Relaxed structures from a DFT study of a Si dangling bond (backed by three Si) near the interface of HfO2/SiO2 on Si(001)

They can include metastable forms and reference structures, such as a clean host or a free molecule. Learned potentials proposed many of the starting structures, and made any amorphous part.

A reaction's end (H4Hf33O130Si122), relaxed in HSE06:
289
Lattice="10.8885 0 0 0 10.8885 0 1.0762 -0.3654 37.9438" pbc="T T T"
O 2.861 2.72 0.163
O 8.327 8.107 0.217
Si 4.038 3.843 0.293
Si 9.469 9.261 0.267
Si 1.601 1.723 0.426
Si 2.011 7.05 0.374
Si 4.109 9.387 0.428
Si 7.206 6.97 0.501
Si 7.513 1.793 0.579
Si 9.18 3.568 0.624
Si 0.249 8.142 1.544
Si 2.832 0.048 1.624
Si 8.489 0.011 1.715
Si 5.677 2.775 1.661
Si 3.032 5.459 1.715
Si 5.638 8.191 1.747
Si 8.31 5.381 1.802
Si 0.107 2.756 1.857
Si 4.275 1.374 2.981
Si 9.79 6.79 2.996
Si 1.532 9.526 3
Si 7.039 9.569 3.047
Si 1.565 4.155 3.067
Si 4.346 6.797 3.126
Si 9.787 1.287 3.193
Si 6.928 4.1 3.161
Si 5.634 0.022 4.381
Si 2.931 2.737 4.373
Si 8.353 2.701 4.434
Si 0.218 5.485 4.436
Si 2.916 8.184 4.381
Si 8.408 8.162 4.365
Si 5.647 5.463 4.533
Si 0.26 10.831 4.492
Si 1.609 1.369 5.783
Si 6.984 1.36 5.776
Si 4.253 4.078 5.798
Si 9.736 4.087 5.767
Si 1.571 6.842 5.776
Si 7.062 6.833 5.799
Si 4.288 9.538 5.757
Si 9.737 9.493 5.791
Si 8.364 -0.006 7.105
Si 0.216 2.725 7.123
Si 5.639 2.726 7.13
Si 2.912 5.469 7.127
Si 5.665 8.188 7.129
Si 2.955 0.015 7.151
Si 8.396 5.445 7.154
Si 0.208 8.155 7.155
Si 4.317 1.376 8.514
Si 9.718 1.358 8.466
Si 1.563 4.112 8.481
Si 7.001 4.079 8.487
Si 4.296 6.807 8.482
Si 9.747 6.804 8.527
Si 1.573 9.526 8.488
Si 7.03 9.544 8.494
Si 11.058 -0.024 9.816
Si 8.349 2.704 9.839
Si 2.956 2.783 9.824
Si 5.65 5.443 9.848
Si 2.954 8.179 9.845
Si 5.696 0.022 9.857
Si 11.101 5.44 9.873
Si 8.369 8.174 9.865
Si 1.563 1.377 11.058
Si 9.685 4.082 11.182
Si 1.587 6.819 11.204
Si 6.989 6.814 11.207
Si 4.356 9.534 11.186
Si 7.028 1.357 11.274
Si 4.318 4.104 11.258
Si 9.708 9.535 11.252
Si 2.969 0.086 12.386
Si 11.061 2.652 12.415
Si 5.677 2.728 12.641
Si 2.969 5.516 12.589
Si 8.34 5.461 12.557
Si 5.682 8.179 12.617
Si 11.111 8.172 12.562
Si 8.331 -0.043 12.68
Si 1.531 4.04 13.688
Si 1.671 9.605 13.727
Si 4.279 1.311 13.915
Si 9.785 1.322 13.91
Si 9.731 6.816 13.914
Si 7.013 4.122 14.008
Si 4.257 6.918 14.035
Si 7.005 9.476 14.137
Si 2.622 2.518 15.047
Si 10.934 5.178 15.045
Si 0.561 0.184 15.142
Si 8.724 2.967 15.166
Si 3.283 8.776 15.201
Si 5.098 10.397 15.215
Si 5.856 5.766 15.297
Si 8.243 7.846 15.448
O 1.565 1.392 15.577
O 9.839 4.082 15.643
O 7.063 6.766 15.746
H 0.829 5.799 16.135
O 3.037 3.334 16.388
O 8.171 2.197 16.497
O 11.209 10.253 16.544
H 5.374 -0.064 16.616
O 5.125 5.404 16.707
O 2.499 8.665 16.67
O 8.913 8.1 16.935
Si 1.293 9.372 17.517
Si 2.579 3.394 17.937
O 6.467 3.544 17.886
Si 7.859 2.725 17.993
O 10.039 5.932 17.982
O 1.062 3.999 18.068
Si 5.311 4.647 18.111
Si 9.794 7.521 18.179
O 11.231 8.259 18.201
O 9.216 3.495 18.472
O 2.657 1.914 18.552
O 3.821 4.215 18.61
Si 10.495 4.511 18.633
O 1.968 10.274 18.678
O 7.466 1.512 18.959
O 5.94 5.566 19.287
Si 2.059 0.774 19.509
O 9.025 7.766 19.615
O 11.443 1.274 19.882
O 6.659 10.091 19.971
Si 7.528 0.56 20.248
O 10.703 4.745 20.206
O 9.12 0.267 20.448
Si 6.372 5.197 20.804
O 2.925 0.611 20.855
Si 10.385 1.042 21.052
O 7.812 4.545 21.091
Si 9.195 8 21.214
Hf 5.99 8.812 21.294
O 5.266 4.177 21.439
O 6.365 6.672 21.498
O 7.064 1.224 21.635
O 10.352 8.958 21.614
O 3.241 5.782 21.672
Hf 9.707 4.478 21.822
O 10.029 2.427 21.892
O 4.146 8.249 21.881
O 7.846 8.568 22.029
O 9.309 6.587 22.06
O 2.841 3.171 22.174
Si 3.877 4.391 22.198
O 1.552 7.725 22.153
O 11.04 0.294 22.333
Si 3.012 7.21 22.374
O 5.411 10.274 22.576
Hf 3.128 1.058 22.769
O 11.269 4.821 23.149
Hf 0.693 9.254 23.129
Hf 7.571 6.65 23.32
O 2.59 9.982 23.279
Hf 6.572 0.866 23.524
O 4.882 1.952 23.573
O 1.579 1.839 23.721
O 6.463 5.027 23.828
Hf 10.431 1.563 23.948
O 3.832 4.622 23.852
O 8.847 4.883 23.943
O 8.4 2.003 24.002
O 3.343 7.233 24.046
O 5.874 7.625 24.044
Hf 4.438 9.214 24.127
Hf 1.836 3.848 24.178
Hf 10.417 6.051 24.728
O 11.455 7.847 24.661
O 10.635 10.633 24.735
O 8.719 7.455 24.78
O 6.215 10.172 24.894
Hf 7.492 3.626 25.017
Hf 5.036 5.937 24.993
O 3.707 0.347 25.071
O 10.998 3.08 25.26
O 6.567 1.695 25.526
O 1.367 5.502 25.455
Hf 4.53 2.205 25.707
O 2.707 3.024 25.893
O 5.577 4.025 25.934
Hf 2.15 7.333 26.011
O 3.703 8.79 26.026
O 6.69 6.286 26.333
O 3.747 6.042 26.51
O 8.606 9.782 26.52
O 9.78 6.013 26.605
Hf 6.823 -0.229 26.754
Hf 8.296 7.595 26.781
Hf 10.524 10.445 26.79
O 1.454 0.789 26.862
O 7.978 3.769 26.913
O 1.276 9.137 26.874
Hf 3.016 10.486 26.914
O 9.926 1.472 27.048
Hf 0.932 2.726 27.162
O 4.686 0.916 27.35
O 6.502 8.842 27.565
Hf 6.505 4.933 27.9
O 9.97 7.947 28.021
O 1.935 6.915 28.067
O 7.255 1.155 28.183
O 10.38 3.929 28.204
O 2.236 3.8 28.322
Hf 8.867 2.513 28.383
O 4.904 3.697 28.474
Hf 3.373 5.484 28.495
O 8.02 6.187 28.548
Hf 9.952 5.873 28.746
O 5.211 6.414 28.848
O 2.77 9.729 28.876
O 10.618 10.341 28.87
Hf 0.828 8.524 28.977
Hf 5.59 1.894 29.205
O 0.918 1.882 29.364
O 7.293 3.479 29.414
Hf 5.765 8.351 29.394
O 5.399 10.502 29.653
O 3.724 1.522 29.903
O 11.06 6.95 30.112
Hf 2.352 2.986 30.206
O 9.262 1.881 30.269
O 2.89 5.119 30.378
O 7.373 8.23 30.382
Hf 3.603 10.381 30.528
Hf 10.889 0.497 30.584
O 9.541 4.654 30.767
O 4.414 8.5 30.902
O 0.902 9.37 30.884
O 5.853 2.501 31.249
Hf 7.925 3.251 31.402
O 1.939 0.858 31.61
O 1.065 3.698 31.671
Si 7.715 8.42 31.946
Si 10.585 4.504 31.979
O 3.513 3.401 32.064
O 7.073 4.93 32.099
Hf 11.163 7.874 32.142
O 9.174 7.858 32.197
O 9.88 0.107 32.279
O 2.403 7.225 32.262
O 7.468 9.963 32.331
Si 4.827 2.605 32.517
Hf 2.52 5.199 32.462
O 7.821 1.719 32.638
O 11.246 5.824 32.617
O 3.208 9.85 32.703
O 6.514 7.599 32.766
Si 8.415 0.259 32.933
O 4.244 1.128 32.882
Si 2.736 0.483 32.998
O 4.737 5.965 32.955
Hf 4.06 7.966 32.965
O 9.786 3.6 33.097
Si 6.384 5.951 33.106
O 5.427 3.308 33.859
O 11.184 8.715 33.938
O 1.919 0.787 34.319
O 2.444 5.222 34.423
O 7.191 5.849 34.519
O 8.27 0.077 34.555
Si 9.994 3.441 34.754
O 3.422 7.635 34.821
O 11.516 2.886 35.105
O 3.489 2.524 35.347
O 8.802 2.507 35.273
O 9.631 4.909 35.31
O 9.264 7.46 35.258
Si 5.112 2.786 35.386
Si 2.451 6.471 35.443
Si 10.756 8.138 35.371
O 6.208 1.571 35.524
Si 1.958 1.948 35.461
Si 8.485 6.061 35.49
Si 7.819 1.246 35.57
O 11.835 6.994 35.736
O 5.436 3.786 36.634
O 10.802 9.216 36.616
O 1.873 1.251 36.919
O 2.876 5.905 36.907
O 7.859 6.002 36.986
O 8.153 0.792 37.073
H 10.734 3.621 37.236
H 5.832 9.595 37.162
O 4.1 7.893 37.901

A reaction's end (H4Hf33O130Si122), relaxed in HSE06:
289
Lattice="10.8885 0 0 0 10.8885 0 1.0762 -0.3654 37.9438" pbc="T T T"
O 2.893 2.696 0.142
O 8.348 8.082 0.163
Si 9.258 3.632 0.31
Si 4.058 3.829 0.306
Si 9.491 9.236 0.299
Si 2 7.056 0.397
Si 4.116 9.364 0.428
Si 1.63 1.71 0.467
Si 7.616 1.883 0.593
Si 7.242 6.95 0.56
Si 2.859 0.031 1.641
Si 0.259 8.136 1.59
Si 8.503 0.023 1.696
Si 5.714 2.772 1.659
Si 8.378 5.29 1.736
Si 3.03 5.446 1.708
Si 10.936 2.803 1.758
Si 5.653 8.187 1.757
Si 4.304 1.373 2.976
Si 1.543 4.127 3.027
Si 9.778 6.75 2.983
Si 1.55 9.527 3.022
Si 7.06 9.576 3.038
Si 9.822 1.305 3.147
Si 6.954 4.115 3.138
Si 4.349 6.788 3.12
Si 2.93 2.73 4.346
Si 8.415 8.148 4.349
Si 5.654 0.022 4.378
Si 8.37 2.697 4.397
Si 0.229 5.469 4.42
Si 2.929 8.174 4.385
Si 5.657 5.456 4.519
Si 0.263 10.843 4.481
Si 9.743 4.075 5.75
Si 4.304 9.535 5.75
Si 1.62 1.367 5.772
Si 7.008 1.364 5.759
Si 4.255 4.071 5.776
Si 1.577 6.828 5.766
Si 7.064 6.829 5.788
Si 9.746 9.488 5.771
Si 2.965 0.012 7.138
Si 8.376 -0.012 7.09
Si 0.224 2.721 7.112
Si 5.647 2.722 7.109
Si 8.404 5.438 7.136
Si 2.92 5.459 7.115
Si 0.215 8.15 7.139
Si 5.675 8.183 7.123
Si 4.328 1.373 8.5
Si 9.728 1.352 8.453
Si 1.57 4.107 8.471
Si 7.007 4.075 8.47
Si 4.303 6.801 8.47
Si 9.753 6.798 8.511
Si 1.581 9.52 8.473
Si 7.04 9.543 8.483
Si 5.704 0.019 9.845
Si 11.067 -0.03 9.803
Si 8.355 2.699 9.824
Si 2.965 2.778 9.811
Si 5.657 5.438 9.835
Si 2.96 8.174 9.832
Si 11.107 5.436 9.861
Si 8.378 8.17 9.851
Si 1.571 1.373 11.046
Si 4.325 4.1 11.246
Si 9.69 4.078 11.168
Si 1.593 6.816 11.193
Si 6.995 6.811 11.193
Si 4.362 9.53 11.173
Si 9.716 9.53 11.24
Si 7.035 1.354 11.263
Si 2.976 0.081 12.375
Si 11.067 2.648 12.401
Si 8.347 5.459 12.543
Si 5.683 2.724 12.63
Si 2.974 5.512 12.578
Si 5.688 8.175 12.604
Si 11.117 8.168 12.552
Si 8.338 -0.046 12.668
Si 1.535 4.037 13.676
Si 1.677 9.603 13.719
Si 4.285 1.309 13.904
Si 9.791 1.32 13.899
Si 9.736 6.812 13.904
Si 7.019 4.121 13.995
Si 4.262 6.916 14.023
Si 7.01 9.474 14.124
Si 2.626 2.515 15.034
Si 10.938 5.174 15.034
Si 0.567 0.184 15.13
Si 8.73 2.967 15.153
Si 3.289 8.773 15.191
Si 5.102 10.394 15.204
Si 5.863 5.764 15.284
Si 8.246 7.844 15.436
O 1.572 1.39 15.577
O 9.844 4.08 15.643
O 7.067 6.764 15.746
H 0.831 5.793 16.127
O 3.041 3.332 16.38
O 8.172 2.202 16.49
O 11.212 10.254 16.538
H 5.379 -0.068 16.606
O 5.133 5.398 16.697
O 2.506 8.664 16.666
O 8.913 8.102 16.93
Si 1.296 9.371 17.504
Si 2.581 3.395 17.923
O 6.468 3.54 17.9
Si 7.862 2.725 17.983
O 10.04 5.934 17.98
O 1.065 3.998 18.066
Si 5.311 4.646 18.1
Si 9.796 7.524 18.167
O 11.233 8.261 18.198
O 2.657 1.916 18.548
O 9.216 3.495 18.474
O 3.821 4.216 18.604
Si 10.497 4.511 18.621
O 1.966 10.271 18.675
O 7.48 1.508 18.952
O 5.933 5.568 19.283
Si 2.055 0.774 19.494
O 9.03 7.765 19.613
O 11.439 1.276 19.874
O 6.659 10.094 19.969
Si 7.528 0.563 20.242
O 10.702 4.744 20.199
O 9.116 0.265 20.462
O 2.918 0.615 20.848
Si 6.362 5.196 20.797
Si 10.387 1.044 21.047
O 7.804 4.553 21.099
Si 9.193 7.999 21.209
Hf 5.987 8.808 21.279
O 5.259 4.174 21.439
O 6.349 6.669 21.498
O 7.055 1.231 21.628
O 10.34 8.964 21.625
O 3.237 5.784 21.674
Hf 9.704 4.48 21.807
O 10.028 2.427 21.893
O 4.144 8.253 21.897
O 7.837 8.559 22.02
O 9.311 6.588 22.063
O 2.828 3.177 22.173
Si 3.87 4.392 22.195
O 1.547 7.729 22.154
O 11.052 0.302 22.328
Si 3.006 7.212 22.375
O 5.422 10.265 22.571
Hf 3.112 1.063 22.756
O 11.261 4.824 23.147
Hf 0.691 9.261 23.126
Hf 7.562 6.644 23.308
O 2.59 9.987 23.277
Hf 6.566 0.867 23.512
O 4.87 1.946 23.563
O 1.573 1.846 23.726
O 6.454 5.025 23.833
Hf 10.425 1.569 23.94
O 3.827 4.619 23.852
O 8.839 4.885 23.943
O 8.394 2.003 24
O 3.334 7.229 24.049
O 5.869 7.62 24.049
Hf 4.436 9.211 24.116
Hf 1.828 3.854 24.176
Hf 10.409 6.058 24.714
O 11.447 7.855 24.661
O 10.63 10.638 24.729
O 8.705 7.457 24.774
O 6.202 10.174 24.894
Hf 7.487 3.627 25.013
Hf 5.028 5.938 24.994
O 3.696 0.351 25.078
O 10.989 3.084 25.261
O 6.556 1.699 25.518
O 1.356 5.508 25.452
Hf 4.519 2.206 25.695
O 2.698 3.03 25.896
O 5.57 4.028 25.942
Hf 2.142 7.337 26.008
O 3.697 8.793 26.022
O 6.678 6.298 26.341
O 3.739 6.045 26.515
O 8.596 9.788 26.509
O 9.769 6.018 26.596
Hf 6.813 -0.225 26.749
Hf 8.283 7.606 26.77
Hf 10.518 10.446 26.779
O 1.447 0.792 26.866
O 7.971 3.78 26.91
O 1.274 9.142 26.872
Hf 3.013 10.489 26.91
O 9.918 1.473 27.043
Hf 0.926 2.729 27.159
O 4.679 0.925 27.348
O 6.503 8.851 27.583
Hf 6.494 4.943 27.899
O 9.968 7.955 28.001
O 1.915 6.91 28.065
O 7.238 1.161 28.176
O 10.366 3.937 28.216
O 2.224 3.805 28.324
Hf 8.854 2.513 28.369
O 4.889 3.714 28.485
Hf 3.367 5.486 28.495
O 8.019 6.193 28.557
Hf 9.952 5.889 28.714
O 5.203 6.429 28.861
O 2.77 9.721 28.878
O 10.613 10.341 28.861
Hf 0.824 8.531 28.969
Hf 5.57 1.896 29.196
O 0.902 1.893 29.36
O 7.279 3.487 29.402
Hf 5.766 8.366 29.417
O 5.384 10.507 29.66
O 3.704 1.524 29.889
O 11.032 6.959 30.11
O 9.241 1.869 30.249
Hf 2.337 2.988 30.208
O 2.867 5.122 30.379
O 7.365 8.28 30.427
Hf 3.587 10.387 30.533
Hf 10.874 0.505 30.569
O 9.527 4.602 30.871
O 4.418 8.513 30.936
O 0.902 9.372 30.876
O 5.845 2.477 31.244
Hf 7.898 3.264 31.376
O 1.925 0.866 31.602
O 1.071 3.687 31.706
O 3.528 3.41 32.049
Si 7.715 8.448 31.993
Si 10.591 4.478 32.066
O 7.028 4.938 32.08
Hf 11.157 7.871 32.121
O 2.395 7.218 32.235
O 9.174 7.869 32.22
O 9.893 0.115 32.275
O 7.485 9.981 32.428
Si 4.827 2.596 32.519
Hf 2.524 5.19 32.455
O 7.857 1.756 32.632
O 11.255 5.831 32.632
O 3.17 9.853 32.708
O 6.527 7.605 32.809
O 4.227 1.12 32.863
Si 8.448 0.302 32.961
Si 2.713 0.491 32.997
O 4.723 5.991 33.001
Hf 4.008 7.981 32.985
Si 6.371 5.957 33.103
O 9.869 3.636 33.266
O 5.427 3.297 33.857
O 11.2 8.702 33.941
O 1.906 0.786 34.321
O 2.43 5.168 34.425
O 7.221 5.797 34.506
O 8.379 0.197 34.587
O 3.257 7.641 34.816
Si 10.067 3.416 34.903
O 11.571 2.863 35.187
O 9.198 7.522 35.245
O 3.512 2.498 35.345
O 8.72 2.684 35.335
Si 5.127 2.784 35.4
O 9.79 5.058 35.385
Si 2.373 6.421 35.432
Si 10.726 8.147 35.358
O 6.225 1.573 35.523
Si 2.005 1.894 35.514
H 10.64 5.646 35.507
Si 8.401 6.157 35.534
Si 7.842 1.32 35.622
O 11.634 6.779 35.601
O 5.443 3.796 36.631
O 10.902 9.139 36.627
O 1.956 1.139 36.929
O 2.747 5.948 36.92
O 7.828 6.018 37.01
O 8.194 0.843 37.095
H 5.831 9.571 37.154
O 4.115 7.863 37.877
